Relaxed point defects in La3BiO6 (R-3)

Each is one defect in a periodic cell, named by the atoms that it adds and removes. Nearby atoms may have rearranged, and its site needn't be the most stable one. Unless it was free, the lattice is the bulk crystal's, which may come from another functional.

One interstitial Fe atom (Bi6FeLa18O36, charge -3, atomic moments summing to 2.9 μB), relaxed in r2SCAN:
61
Lattice="5.1265 -8.8793 0 -5.1265 -8.8793 0 0 0 -11.9497" pbc="T T T"
O -1.943 -3.453 -11.36
O -1.327 -13.517 -11.084
O -1.001 -9.801 -11.029
O 0.742 -1.644 -10.887
O 3.278 -8.529 -10.606
La -2.455 -5.573 -10.457
La 1.504 -3.919 -10.531
La 0.889 -8.198 -10.444
O -3.997 -7.431 -10.42
Bi -0.012 -11.806 -9.932
La 3.398 -10.756 -9.795
O 1.768 -6.141 -9.631
La -0.949 -15.357 -9.476
La -2.698 -9.218 -9.485
O -1.144 -7.284 -9.512
O -0.513 -4.052 -9.147
O 1.001 -13.759 -8.899
O 1.327 -9.978 -8.87
O -3.217 -11.51 -8.475
Bi 0.069 -5.904 -7.876
Fe 0.182 -2.542 -7.931
O 3.62 -11.021 -7.279
O -1.01 -15.263 -7.227
O -2.689 -9.024 -7.103
Bi -4.914 -9.103 -6.837
La 0.981 -14.123 -6.477
La 1.544 -9.882 -6.472
O 0.714 -7.628 -6.464
O -1.674 -5.597 -6.452
O 1.133 -4.649 -6.282
La -2.472 -11.517 -6.203
La -1.489 -7.865 -5.457
O -0.608 -10.155 -5.447
La 2.607 -6.361 -5.438
O -1.049 -13.265 -5.253
O 1.811 -12.11 -5.316
La -0.885 -3.602 -5.298
O -3.647 -6.9 -4.9
O 2.754 -8.716 -4.826
O 1.114 -2.42 -4.528
Bi 0.045 -11.83 -3.872
O -1.218 -7.703 -3.125
O 2.021 -6.208 -3.105
O -0.888 -4.025 -3.037
La -3.577 -6.873 -2.609
La 2.552 -8.581 -2.54
O 0.66 -13.517 -2.42
La 0.977 -2.437 -2.313
O -1.759 -11.631 -2.244
O 1.1 -10.427 -2.23
Bi -0.024 -6.027 -1.967
O -0.7 -16.067 -1.806
O 4.022 -10.235 -1.587
O -3.352 -9.116 -1.611
La -1.561 -13.902 -1.488
La 2.556 -12.242 -1.512
La -0.999 -9.51 -1.413
O -2.199 -5.862 -0.886
O 0.776 -7.858 -0.822
O 1.274 -4.389 -0.85
Bi 0.026 -17.667 -0.132

One interstitial Fe atom (Bi6FeLa18O36, charge -1, atomic moments summing to 2.7 μB), loosely relaxed in r2SCAN:
61
Lattice="5.1265 -8.8793 0 -5.1265 -8.8793 0 0 0 -11.9497" pbc="T T T"
O 2.125 -12.183 -11.198
O -1.332 -13.634 -11.088
O -1.013 -9.76 -10.995
O 0.676 -1.662 -10.861
O 3.301 -8.574 -10.528
La -2.497 -5.598 -10.485
La 1.529 -3.909 -10.534
La 0.901 -8.233 -10.409
O -3.992 -7.486 -10.282
Bi -0.02 -11.859 -9.903
La 3.478 -10.883 -9.829
O -0.659 -4.248 -9.771
La -0.952 -15.44 -9.457
O 1.805 -6.176 -9.471
La -2.69 -9.182 -9.373
O -1.083 -7.272 -9.309
O 1.306 -10.171 -8.976
O 0.891 -13.74 -8.894
O -3.184 -11.437 -8.488
Bi 0.083 -5.818 -7.952
Fe 0.273 -2.098 -7.836
O 3.672 -10.946 -7.288
O -0.676 -15.85 -7.136
O -2.821 -8.951 -6.942
O 0.779 -7.571 -6.686
La 1.599 -9.902 -6.559
La 1.061 -14.176 -6.512
O -1.681 -5.624 -6.425
La -2.467 -11.538 -6.233
Bi -4.888 -8.887 -6.065
O 1.201 -4.614 -6.092
O -0.994 -13.342 -5.509
O -0.541 -10.146 -5.533
La -1.369 -7.861 -5.47
La 2.629 -6.362 -5.475
O 1.829 -12.119 -5.363
La -0.894 -3.621 -5.354
O 2.815 -8.734 -4.87
O -3.653 -7.048 -4.898
O 0.928 -1.992 -4.71
Bi 0.062 -11.841 -3.945
O -1.197 -7.679 -3.109
O 2.036 -6.24 -3.144
O -0.816 -3.984 -3.06
La -3.536 -6.873 -2.591
O 0.696 -13.505 -2.461
La 2.569 -8.581 -2.544
O -1.788 -11.614 -2.352
O 1.094 -10.468 -2.381
La 0.977 -2.384 -2.389
Bi 0.028 -5.997 -1.973
O -0.677 -16.081 -1.84
O -3.339 -9.113 -1.587
La -1.545 -13.901 -1.509
La 2.535 -12.245 -1.516
O 4.011 -10.272 -1.451
La -0.985 -9.513 -1.411
O -2.146 -5.742 -0.869
O 1.306 -4.317 -0.884
O 0.814 -7.89 -0.809
Bi 0.032 -17.674 -0.096

One interstitial Fe atom (Bi6FeLa18O36, charge +1, atomic moments summing to 4.7 μB), loosely relaxed in r2SCAN:
61
Lattice="5.1265 -8.8793 0 -5.1265 -8.8793 0 0 0 -11.9497" pbc="T T T"
Bi 5.029 -8.862 -11.94
O -1.281 -13.492 -11.213
O 2.065 -12.125 -11.184
O -0.739 -9.948 -11.131
O 0.678 -1.739 -10.665
O -3.998 -7.433 -10.632
La -2.504 -5.608 -10.532
La 1.572 -3.956 -10.524
La 0.956 -8.291 -10.406
Bi 0.012 -11.841 -10.014
La -2.643 -9.272 -9.691
O -1.071 -7.423 -9.648
La -0.908 -15.299 -9.501
La 3.553 -11.013 -9.535
O 1.81 -6.205 -9.549
O -0.649 -4.304 -9.541
O 3.904 -8.708 -9.287
O -2.144 -11.577 -8.926
O 1.279 -10.199 -8.896
O 0.905 -13.844 -8.843
Bi -0.006 -5.935 -7.998
O -3.482 -9.184 -7.473
Fe 4.897 -8.875 -7.49
O 3.912 -10.594 -7.179
O -0.747 -15.853 -7.125
La -2.605 -11.469 -6.605
La 1.546 -9.825 -6.556
La 0.981 -14.194 -6.488
O 0.669 -7.577 -6.452
O 1.083 -4.526 -6.54
O -1.751 -5.658 -6.445
O -0.775 -10.12 -5.762
O -1.136 -13.238 -5.621
O 1.777 -12.047 -5.514
La -1.523 -7.897 -5.456
La 2.512 -6.256 -5.529
La -0.962 -3.575 -5.499
Bi 5.116 -8.887 -4.795
O 2.803 -8.63 -4.82
O -3.723 -7.052 -4.803
O 0.921 -2.125 -4.783
Bi -0.062 -11.802 -4.064
O 2.079 -6.166 -3.193
O -1.335 -7.726 -3.145
O -0.799 -4.018 -3.15
O 0.642 -13.48 -2.626
O 1.06 -10.415 -2.477
La 2.567 -8.524 -2.469
O -1.815 -11.538 -2.428
La -3.579 -6.863 -2.419
La 0.934 -2.369 -2.408
Bi 0.014 -5.901 -2.032
La -1.559 -13.829 -1.578
La 2.48 -12.187 -1.576
O -0.687 -16.04 -1.516
O 3.967 -10.339 -1.521
La -0.953 -9.491 -1.489
O -3.447 -9.11 -1.211
O -2.11 -5.633 -0.917
O 1.234 -4.314 -0.912
O 0.879 -7.912 -0.782

One interstitial Fe atom (Bi6FeLa18O36, charge +3, atomic moments summing to 4.8 μB), loosely relaxed in r2SCAN:
61
Lattice="5.1265 -8.8793 0 -5.1265 -8.8793 0 0 0 -11.9497" pbc="T T T"
O 2.029 -12.254 -11.203
O -0.708 -9.909 -11.195
O -1.357 -13.565 -11.126
La 1.08 -8.271 -10.456
La -2.571 -5.735 -10.468
La 1.485 -3.922 -10.437
Bi -0.043 -11.925 -10.047
O 0.549 -1.631 -9.967
O 3.537 -8.673 -9.893
O -4.094 -7.703 -9.904
O -0.987 -7.405 -9.592
O -0.79 -4.373 -9.59
La 3.272 -11.183 -9.519
La -2.265 -9.322 -9.524
O 1.753 -6.122 -9.497
La -1.03 -15.227 -9.358
O -2.062 -11.66 -8.86
O 1.15 -10.212 -8.873
O 0.864 -13.741 -8.831
Fe 0.061 -0.264 -8.701
Bi -0.026 -5.925 -7.947
O 4.012 -10.148 -7.406
O -3.543 -9.181 -7.431
O -0.779 -15.862 -7.045
La 1.52 -9.761 -6.555
La 0.996 -14.155 -6.468
La -2.586 -11.5 -6.519
O 1.077 -4.505 -6.472
O 0.665 -7.539 -6.424
O -1.769 -5.652 -6.39
O 1.845 -11.996 -5.652
O -0.771 -10.096 -5.71
Bi 5.069 -8.795 -5.728
O -1.127 -13.223 -5.533
La -1.516 -7.87 -5.392
La 2.507 -6.228 -5.439
La -0.956 -3.58 -5.412
O 2.914 -8.605 -4.822
O -3.767 -7.132 -4.82
O 0.835 -2.029 -4.822
Bi -0.021 -11.801 -4.036
O -1.235 -7.582 -3.104
O 2.065 -6.17 -3.085
O -0.793 -4.008 -3.12
O 0.649 -13.496 -2.583
O -1.758 -11.584 -2.499
La 2.579 -8.553 -2.487
La -3.555 -6.848 -2.478
La 0.998 -2.373 -2.483
O 1.125 -10.427 -2.439
Bi 0.032 -5.925 -1.923
La -1.563 -13.833 -1.506
La 2.503 -12.238 -1.543
La -0.917 -9.484 -1.515
O -0.65 -16.138 -1.41
O 4.038 -10.293 -1.407
O -3.369 -9.129 -1.373
O 0.907 -7.882 -0.826
O -2.197 -5.728 -0.844
O 1.294 -4.172 -0.831
Bi 5.112 -8.891 -0.034

One interstitial Co atom (Bi6CoLa18O36, charge +3, atomic moments summing to 1.9 μB), loosely relaxed in r2SCAN:
61
Lattice="5.1265 -8.8793 0 -5.1265 -8.8793 0 0 0 -11.9497" pbc="T T T"
O -1.2 -13.446 -11.1
O 1.893 -12.127 -11.091
O -0.837 -9.949 -11.11
O 3.305 -8.522 -10.58
La 1.607 -3.931 -10.557
La 0.916 -8.154 -10.519
La -2.606 -5.636 -10.473
O -3.999 -7.413 -10.433
O 0.649 -1.586 -10.312
Bi 0.011 -11.893 -9.958
La 3.363 -10.728 -9.751
La -2.545 -9.178 -9.581
O -1.141 -7.248 -9.568
O 1.802 -6.098 -9.569
La -0.969 -15.438 -9.429
O 1.307 -10.024 -8.909
O -0.259 -3.667 -8.925
O 0.828 -13.799 -8.832
O -2.645 -11.604 -8.677
Co 0.635 -2.132 -8.245
Bi 0.091 -5.826 -7.88
O 4.148 -10.516 -7.397
O -3.578 -9.561 -7.43
O -0.775 -15.87 -7.082
La 1.563 -9.8 -6.573
La 1.029 -14.197 -6.491
O 0.737 -7.518 -6.507
O -1.701 -5.674 -6.429
La -2.433 -11.578 -6.266
O 1.159 -4.585 -6.318
Bi -0.018 -17.713 -5.89
O -0.654 -10.069 -5.757
O 1.855 -12.045 -5.672
La -0.932 -3.56 -5.459
O -1 -13.325 -5.438
La -1.422 -7.866 -5.41
La 2.59 -6.311 -5.42
O -3.711 -7.247 -4.924
O 2.942 -8.706 -4.843
O 0.888 -2.013 -4.833
Bi 0.111 -11.825 -3.989
O -0.844 -3.949 -3.155
O -1.199 -7.617 -3.149
O 2.126 -6.215 -3.091
O 0.727 -13.492 -2.621
O -1.728 -11.627 -2.569
La 2.6 -8.569 -2.474
La -3.493 -6.871 -2.539
La 0.99 -2.37 -2.518
O 1.148 -10.455 -2.393
Bi 0.057 -5.937 -2.011
O -0.6 -16.102 -1.578
La -1.507 -13.849 -1.554
O -3.303 -9.128 -1.577
La 2.554 -12.221 -1.54
O 4.036 -10.326 -1.458
La -0.937 -9.53 -1.502
O 0.801 -7.857 -0.895
O 1.336 -4.236 -0.92
O -2.129 -5.657 -0.839
Bi -5.085 -8.825 -0.098

One interstitial Co atom (Bi6CoLa18O36, charge +1, atomic moments summing to 2 μB), loosely relaxed in r2SCAN:
61
Lattice="5.1265 -8.8793 0 -5.1265 -8.8793 0 0 0 -11.9497" pbc="T T T"
Bi 0.002 -17.71 -11.921
O -1.245 -13.53 -11.094
O 1.765 -12.133 -11.092
O -0.89 -9.924 -11.025
La 1.509 -3.947 -10.583
O 0.636 -1.669 -10.567
La -2.599 -5.679 -10.473
O 3.304 -8.624 -10.426
La 0.915 -8.296 -10.418
O -4.049 -7.549 -10.187
Bi -0.019 -11.913 -9.902
O -0.761 -4.304 -9.92
La 3.474 -10.94 -9.679
O 1.73 -6.174 -9.477
La -1.004 -15.426 -9.398
O -1.124 -7.357 -9.38
La -2.658 -9.292 -9.349
O 0.824 -13.776 -8.799
O 1.32 -10.181 -8.842
O -2.694 -11.649 -8.542
Bi -0.023 -5.871 -8.025
Co 0.62 -2.872 -7.837
O -1.063 -2.078 -7.366
O -0.805 -15.757 -7.09
O -2.902 -9.047 -6.983
O 0.744 -7.495 -6.624
La 0.995 -14.165 -6.467
La 1.664 -9.8 -6.53
O 1.142 -4.36 -6.368
O -1.758 -5.645 -6.315
La -2.396 -11.391 -6.147
Bi -4.976 -8.827 -5.972
O -0.455 -10.049 -5.554
O 1.841 -12.031 -5.525
La -1.434 -7.864 -5.466
La 2.551 -6.239 -5.495
O -1.028 -13.28 -5.435
La -0.944 -3.571 -5.366
O 3.036 -8.617 -4.868
O -3.883 -7.276 -4.867
O 0.851 -1.811 -4.711
Bi 0.129 -11.799 -3.929
O 2.013 -6.205 -3.151
O -1.24 -7.619 -3.113
O -0.826 -3.952 -3.036
O 0.73 -13.492 -2.524
O -1.762 -11.575 -2.499
La 2.609 -8.54 -2.505
La -3.56 -6.899 -2.514
O 1.154 -10.449 -2.362
La 0.963 -2.327 -2.402
Bi 0.02 -5.969 -1.968
O -0.683 -16.066 -1.672
La -1.526 -13.852 -1.553
O -3.325 -9.115 -1.495
La 2.536 -12.233 -1.444
O 4.005 -10.302 -1.367
La -0.964 -9.508 -1.437
O 1.361 -4.254 -0.931
O 0.819 -7.889 -0.819
O -2.212 -5.718 -0.838

One interstitial Co atom (Bi6CoLa18O36, charge -1, atomic moments summing to 2 μB), loosely relaxed in r2SCAN:
61
Lattice="5.1265 -8.8793 0 -5.1265 -8.8793 0 0 0 -11.9497" pbc="T T T"
O -1.141 -13.331 -11.191
O 1.977 -12.088 -11.157
O -0.832 -9.976 -11.113
O 0.758 -1.827 -10.975
O -3.92 -7.356 -10.885
La 0.753 -8.228 -10.483
La -2.517 -5.551 -10.543
La 1.607 -3.978 -10.545
Bi -0.024 -11.838 -10.007
O 1.916 -6.307 -9.761
La -2.867 -9.244 -9.585
O -0.627 -4.266 -9.608
La 3.693 -10.916 -9.54
O -1.194 -7.382 -9.548
La -0.847 -15.46 -9.415
O 4.79 -8.851 -9.181
O 1.571 -9.869 -9.001
O 0.895 -13.892 -8.879
O -2.26 -11.583 -8.915
Bi -0.002 -5.903 -7.991
Co 0.112 -0.536 -7.35
O -1.003 -15.381 -7.16
O 3.779 -10.844 -7.211
O -2.964 -9.108 -7.249
La -2.622 -11.422 -6.573
La 1.618 -9.795 -6.615
O -1.741 -5.652 -6.589
La 0.903 -14.169 -6.501
O 0.635 -7.56 -6.506
O 1.051 -4.514 -6.494
O -0.656 -10.166 -5.737
La -1.595 -7.955 -5.596
O 1.726 -12.063 -5.51
La 2.491 -6.211 -5.527
La -0.978 -3.567 -5.495
O -1.159 -13.148 -5.42
Bi 5.115 -8.877 -4.869
O -3.759 -6.972 -4.851
O 2.779 -8.638 -4.85
O 0.937 -2.179 -4.688
Bi -0.056 -11.739 -4.089
O -1.432 -7.805 -3.197
O 2.144 -6.166 -3.172
O -0.898 -3.924 -3.132
O 0.644 -13.48 -2.567
La 2.553 -8.504 -2.499
La -3.587 -6.856 -2.465
O -1.857 -11.542 -2.387
La 0.877 -2.382 -2.364
O 1.059 -10.35 -2.349
Bi -0.023 -5.919 -2.083
La -1.546 -13.819 -1.588
O -0.709 -16.035 -1.512
La 2.438 -12.154 -1.549
O 3.921 -10.291 -1.51
La -1.027 -9.5 -1.498
O -3.521 -9.079 -1.305
O 0.738 -7.806 -0.872
O -2.042 -5.62 -0.932
O 1.22 -4.419 -0.927
Bi 5.026 -8.836 -0.027

One interstitial Co atom (Bi6CoLa18O36, charge -3), loosely relaxed in r2SCAN:
61
Lattice="5.1265 -8.8793 0 -5.1265 -8.8793 0 0 0 -11.9497" pbc="T T T"
O 2.788 -12.203 -11.313
O -1.392 -13.591 -11.098
O -1.055 -9.744 -11
O 0.697 -1.654 -10.886
O 3.309 -8.551 -10.531
La -2.432 -5.535 -10.468
La 1.508 -3.895 -10.504
La 0.907 -8.234 -10.414
O -3.994 -7.454 -10.398
Bi -0.058 -11.801 -9.881
La 3.508 -10.815 -9.659
La -0.94 -15.383 -9.503
O 1.799 -6.178 -9.53
La -2.728 -9.21 -9.411
O -1.094 -7.269 -9.387
O -0.599 -4.215 -9.394
O 0.974 -13.78 -8.913
O 1.306 -10.063 -8.919
O -3.253 -11.432 -8.526
Bi 0.082 -5.878 -7.932
Co 0.188 -2.19 -7.859
O -0.74 -15.768 -7.212
O 3.529 -10.949 -7.168
O -2.778 -8.918 -6.996
La 1.041 -14.199 -6.507
La 1.52 -9.933 -6.509
O 0.742 -7.65 -6.541
O -1.68 -5.611 -6.471
La -2.462 -11.576 -6.354
Bi -4.89 -9.126 -6.298
O 1.201 -4.63 -6.15
O -1.017 -13.354 -5.482
La 2.64 -6.414 -5.498
O -0.631 -10.184 -5.444
La -1.426 -7.859 -5.426
La -0.908 -3.596 -5.427
O 1.786 -12.163 -5.291
O 2.766 -8.753 -4.831
O -3.593 -6.911 -4.831
O 0.985 -1.979 -4.747
Bi 0.013 -11.875 -3.92
O 2.062 -6.215 -3.162
O -1.206 -7.709 -3.086
O -0.789 -3.997 -3.108
La 2.549 -8.57 -2.552
La -3.555 -6.864 -2.563
O 0.67 -13.511 -2.379
O 1.068 -10.452 -2.374
La 0.981 -2.38 -2.429
O -1.808 -11.615 -2.288
Bi 0.013 -5.985 -1.987
O -0.701 -16.061 -1.807
O 4.041 -10.242 -1.625
O -3.348 -9.119 -1.593
La -1.567 -13.898 -1.482
La 2.582 -12.229 -1.546
La -0.995 -9.513 -1.402
O -2.1 -5.784 -0.886
O 1.249 -4.323 -0.875
O 0.807 -7.877 -0.807
Bi 0.007 -17.696 -0.113

One interstitial Co atom (Bi6CoLa18O36, charge -2, atomic moments summing to 1 μB), loosely relaxed in r2SCAN:
61
Lattice="5.1265 -8.8793 0 -5.1265 -8.8793 0 0 0 -11.9497" pbc="T T T"
O -1.177 -13.508 -11.08
O 1.813 -12.075 -11.085
O -0.861 -9.981 -11.023
O 0.698 -1.675 -10.879
O 3.283 -8.587 -10.537
La 1.559 -3.941 -10.522
La 0.91 -8.258 -10.428
O -3.987 -7.453 -10.4
La -2.525 -5.608 -10.43
Bi 0.035 -11.907 -9.883
La 3.504 -10.82 -9.7
O -0.663 -4.142 -9.694
O 1.791 -6.181 -9.554
La -2.694 -9.256 -9.48
O -1.144 -7.35 -9.548
La -0.947 -15.449 -9.401
O 1.321 -10.124 -8.872
O 0.912 -13.771 -8.811
O -2.815 -11.59 -8.613
Bi 0.016 -5.885 -7.962
Co 0.439 -2.713 -7.925
O 3.723 -11.142 -7.339
O -0.95 -15.385 -7.134
O -2.687 -8.971 -7.124
Bi 0.168 -0.339 -6.945
O 0.716 -7.549 -6.648
La 1.62 -9.856 -6.478
O 1.12 -4.523 -6.493
La 0.997 -14.17 -6.385
O -1.673 -5.598 -6.415
La -2.472 -11.443 -6.219
O -0.533 -10.106 -5.535
La -1.472 -7.837 -5.455
La 2.555 -6.283 -5.484
O -1.052 -13.24 -5.304
O 1.814 -12.061 -5.323
La -0.864 -3.566 -5.333
O 2.654 -8.608 -4.806
O -3.597 -6.918 -4.811
O 1.138 -2.453 -4.504
Bi 0.053 -11.783 -3.911
O -1.201 -7.669 -3.083
O 1.997 -6.159 -3.106
O -0.896 -3.991 -2.997
La -3.521 -6.838 -2.556
O 0.712 -13.455 -2.461
La 2.55 -8.531 -2.522
O 1.121 -10.424 -2.28
La 0.986 -2.419 -2.298
O -1.745 -11.598 -2.224
Bi 0.013 -5.968 -1.951
O -0.677 -16.049 -1.824
La -1.517 -13.873 -1.512
La 2.505 -12.198 -1.461
O 3.982 -10.273 -1.462
O -3.33 -9.088 -1.543
La -0.971 -9.502 -1.399
O 1.331 -4.361 -0.856
O 0.808 -7.86 -0.799
O -2.177 -5.649 -0.784
Bi 0.007 -17.671 -0.105

One interstitial Co atom (Bi6CoLa18O36, atomic moments summing to 1.1 μB), loosely relaxed in r2SCAN:
61
Lattice="5.1265 -8.8793 0 -5.1265 -8.8793 0 0 0 -11.9497" pbc="T T T"
O -1.232 -13.537 -11.093
O 1.735 -12.117 -11.137
O -0.9 -9.894 -11.018
O 0.681 -1.643 -10.795
O 3.305 -8.6 -10.452
La -2.558 -5.649 -10.482
La 1.494 -3.912 -10.543
La 0.913 -8.256 -10.402
O -4.015 -7.522 -10.229
O -0.765 -4.246 -9.971
Bi -0.003 -11.895 -9.922
La 3.491 -10.9 -9.739
O 1.787 -6.159 -9.477
La -0.975 -15.436 -9.425
La -2.665 -9.224 -9.388
O -1.096 -7.293 -9.351
O 1.294 -10.186 -8.911
O 0.843 -13.746 -8.822
O -2.967 -11.514 -8.53
Bi 0.06 -5.812 -7.95
Co 0.41 -2.268 -7.9
O 3.828 -10.851 -7.315
O -0.712 -15.861 -7.139
O -2.832 -8.965 -6.986
O 0.774 -7.525 -6.707
La 1.661 -9.866 -6.556
La 1.05 -14.217 -6.49
O -1.695 -5.648 -6.383
La -2.503 -11.502 -6.204
Bi -4.885 -8.912 -6.059
O 1.175 -4.606 -6.106
O -0.508 -10.127 -5.591
O -0.992 -13.326 -5.518
O 1.842 -12.097 -5.462
La -1.372 -7.883 -5.481
La 2.627 -6.334 -5.465
La -0.892 -3.581 -5.368
O 2.899 -8.691 -4.857
O -3.769 -7.237 -4.906
O 0.904 -1.892 -4.671
Bi 0.082 -11.819 -3.993
O -1.206 -7.661 -3.117
O 2.021 -6.226 -3.126
O -0.839 -3.942 -3.046
La -3.543 -6.891 -2.577
O 0.725 -13.5 -2.541
La 2.589 -8.563 -2.526
O -1.778 -11.597 -2.435
O 1.12 -10.461 -2.4
La 0.965 -2.363 -2.362
Bi 0.035 -5.98 -1.968
O -0.673 -16.059 -1.807
La -1.522 -13.864 -1.538
La 2.511 -12.237 -1.497
O -3.331 -9.104 -1.529
O 3.99 -10.287 -1.38
La -0.964 -9.518 -1.438
O -2.209 -5.706 -0.854
O 1.346 -4.301 -0.903
O 0.81 -7.88 -0.811
Bi 0.013 -17.676 -0.048

One interstitial Co atom (Bi6CoLa18O36, charge +2, atomic moments summing to 2.9 μB), loosely relaxed in r2SCAN:
61
Lattice="5.1265 -8.8793 0 -5.1265 -8.8793 0 0 0 -11.9497" pbc="T T T"
Bi -5.112 -8.894 -11.946
O -1.247 -13.468 -11.066
O 1.831 -12.134 -11.085
O -0.89 -9.972 -11.055
La 1.552 -3.969 -10.567
O 3.288 -8.578 -10.546
La 0.888 -8.239 -10.484
O -4.048 -7.463 -10.381
La -2.567 -5.626 -10.424
O 0.557 -1.733 -10.078
Bi -0.06 -11.882 -9.918
La 3.337 -10.828 -9.64
O 1.752 -6.15 -9.55
O -1.164 -7.322 -9.52
La -0.995 -15.431 -9.439
La -2.641 -9.243 -9.389
O -0.645 -4.171 -9.366
O 0.821 -13.826 -8.814
O 1.258 -10.031 -8.796
O -2.55 -11.618 -8.638
Co 0.529 -2.786 -8.167
Bi -0.01 -5.95 -7.96
O -0.995 -1.859 -7.361
O -0.784 -15.837 -7.098
O -2.934 -9.112 -7.022
O 0.965 -4.2 -6.745
La 1.004 -14.182 -6.492
La 1.615 -9.78 -6.476
O -1.743 -5.666 -6.366
La -2.374 -11.442 -6.256
O 0.754 -7.519 -6.33
Bi -5.012 -8.84 -5.941
O 1.836 -12.032 -5.609
O -1.065 -13.298 -5.497
O -0.519 -10.105 -5.467
La -1.485 -7.894 -5.41
La 2.616 -6.326 -5.436
La -0.988 -3.562 -5.414
O 3.094 -8.63 -4.818
O -3.867 -7.237 -4.816
O 0.883 -1.961 -4.795
Bi 0.092 -11.852 -3.943
O -1.282 -7.617 -3.078
O 2.196 -6.224 -3.118
O -0.841 -3.986 -3.102
O -1.746 -11.627 -2.521
La -3.542 -6.906 -2.46
La 0.97 -2.369 -2.483
O 0.71 -13.547 -2.443
O 1.137 -10.457 -2.426
La 2.607 -8.564 -2.449
Bi -0.007 -5.956 -1.99
La -1.528 -13.87 -1.513
La 2.533 -12.227 -1.479
O 4.009 -10.336 -1.458
La -0.967 -9.541 -1.472
O -3.325 -9.157 -1.544
O -0.639 -16.155 -1.398
O 0.79 -7.902 -0.871
O 1.319 -4.24 -0.912
O -2.042 -5.674 -0.807

One interstitial Co atom (Bi6CoLa18O36, charge +4, atomic moments summing to 2.8 μB), loosely relaxed in r2SCAN:
61
Lattice="5.1265 -8.8793 0 -5.1265 -8.8793 0 0 0 -11.9497" pbc="T T T"
O -1.284 -13.48 -11.062
O 1.801 -12.147 -11.101
O -0.934 -9.914 -11.035
O 3.275 -8.579 -10.572
La 1.553 -4.004 -10.617
La 0.881 -8.26 -10.509
O -4.021 -7.468 -10.381
La -2.597 -5.623 -10.444
Bi -0.041 -11.903 -9.948
O 0.542 -1.749 -9.875
La 3.31 -10.81 -9.66
La -0.995 -15.455 -9.463
O 1.695 -6.152 -9.49
La -2.645 -9.21 -9.364
O -1.127 -7.257 -9.383
O -0.608 -4.18 -9.327
O 0.794 -13.805 -8.865
O 1.257 -10.05 -8.821
O -2.678 -11.642 -8.61
Co 0.58 -2.807 -8.234
Bi -0.015 -5.94 -7.985
O -0.928 -1.921 -7.433
O -0.745 -15.864 -7.129
O -2.915 -9.089 -7.015
O 0.895 -4.106 -6.901
La 0.992 -14.147 -6.541
La 1.586 -9.78 -6.495
O 0.749 -7.413 -6.471
O -1.696 -5.657 -6.508
La -2.382 -11.396 -6.21
Bi -4.981 -8.809 -5.971
O 1.844 -12.018 -5.691
O -1.083 -13.291 -5.547
O -0.517 -10.06 -5.483
La -1.485 -7.863 -5.429
La 2.663 -6.335 -5.44
La -1 -3.523 -5.443
O 3.065 -8.637 -4.856
O -3.847 -7.207 -4.866
O 0.886 -1.996 -4.813
Bi 0.107 -11.851 -3.929
O -1.285 -7.611 -3.099
O 2.253 -6.254 -3.128
O -0.86 -3.969 -3.135
O -1.727 -11.632 -2.575
O 0.712 -13.55 -2.464
La 2.607 -8.584 -2.456
La -3.524 -6.91 -2.487
La 0.972 -2.385 -2.51
O 1.133 -10.473 -2.43
Bi -0.013 -5.967 -2.006
O -3.351 -9.155 -1.551
La -1.521 -13.881 -1.539
La 2.547 -12.235 -1.499
La -0.979 -9.536 -1.479
O 4.022 -10.338 -1.423
O -0.601 -16.196 -1.346
O 0.773 -7.889 -0.885
O 1.33 -4.246 -0.927
O -2.013 -5.678 -0.805
Bi -5.099 -8.916 -0.033
